Relaxed structures from a DFT study of the reaction SiF4* → SiF3* + F* on Si-terminated tetragonal MoSi2(112) precovered with 7.3 Si per nm²

They can include metastable forms and reference structures, such as a clean host or a free molecule. Learned potentials proposed many of the starting structures, and made any amorphous part.

A slab (Mo24Si69), relaxed in rev-vdW-DF2 with the first 48 atoms held:
93
Lattice="12.8556 0 0 -3.222 9.6417 0 0 0 27.5" pbc="T T F"
Si 3.178 3.18 6
Si 9.606 3.18 6
Si -0.039 6.394 6
Si 6.389 6.394 6
Si 3.172 9.608 6
Si 9.6 9.608 6
Si 5.609 2.397 6.673
Si 12.036 2.397 6.673
Si 2.392 5.611 6.673
Si 8.82 5.611 6.673
Si -0.825 8.825 6.673
Si 5.603 8.825 6.673
Mo 1.581 1.583 7.321
Mo 8.009 1.583 7.321
Mo 4.793 4.797 7.321
Mo 11.22 4.797 7.321
Mo 1.576 8.011 7.321
Mo 8.004 8.011 7.321
Si 3.982 0.769 7.968
Si 10.41 0.769 7.968
Si 0.765 3.983 7.968
Si 7.193 3.983 7.968
Si 3.977 7.197 7.968
Si 10.404 7.197 7.968
Si 3.196 3.199 8.641
Si 9.624 3.199 8.641
Si -0.02 6.413 8.641
Si 6.407 6.413 8.641
Si 3.191 9.627 8.641
Si 9.619 9.627 8.641
Mo 5.597 2.385 9.289
Mo 12.024 2.385 9.289
Mo 2.38 5.599 9.289
Mo 8.808 5.599 9.289
Mo -0.836 8.813 9.289
Mo 5.591 8.813 9.289
Si 1.57 1.571 9.937
Si 7.997 1.571 9.937
Si 4.781 4.785 9.937
Si 11.209 4.785 9.937
Si 1.564 7.999 9.937
Si 7.992 7.999 9.937
Si 4 0.787 10.609
Si 10.428 0.787 10.609
Si 0.784 4.001 10.609
Si 7.212 4.001 10.609
Si 3.995 7.215 10.609
Si 10.423 7.215 10.609
Mo 3.182 3.187 11.266
Mo 9.607 3.183 11.271
Mo -0.029 6.399 11.329
Mo 6.399 6.402 11.3
Mo 3.178 9.619 11.278
Mo 9.605 9.619 11.28
Si 2.38 5.592 11.94
Si 8.814 5.578 11.945
Si -0.837 8.821 11.907
Si 5.583 8.829 11.911
Si 5.597 2.381 11.953
Si 12.023 2.377 11.954
Si 1.589 1.572 12.534
Si 4.783 4.81 12.543
Si 11.221 4.803 12.539
Si 8.023 8.022 12.473
Si 7.99 1.554 12.56
Si 1.6 8.014 12.653
Mo 3.994 0.802 13.197
Mo 10.431 0.761 13.216
Mo 4.029 7.257 13.216
Mo 10.399 7.258 13.229
Mo 0.825 3.995 13.27
Mo 7.25 4.022 13.287
Si 0.007 0.013 13.838
Si 9.64 3.143 13.784
Si 3.211 3.203 13.776
Si 6.442 6.406 13.832
Si 3.129 9.614 13.847
Si -0.016 6.372 13.913
Si -0.575 8.627 14.475
Si 8.889 5.555 14.623
Si 2.364 5.697 14.569
Si 5.634 8.723 14.555
Si 1.078 1.914 14.989
Si 7.391 1.981 14.978
Si -1.348 4.279 14.985
Si 5.011 4.398 15.011
Si 8.127 8.013 15.014
Si 11.498 1.907 15.328
Si 5.001 1.977 15.307
Si 3.001 0.761 15.947
Si 9.358 0.894 15.919
Si 10.638 6.343 15.97
Si 4.035 6.413 16.005
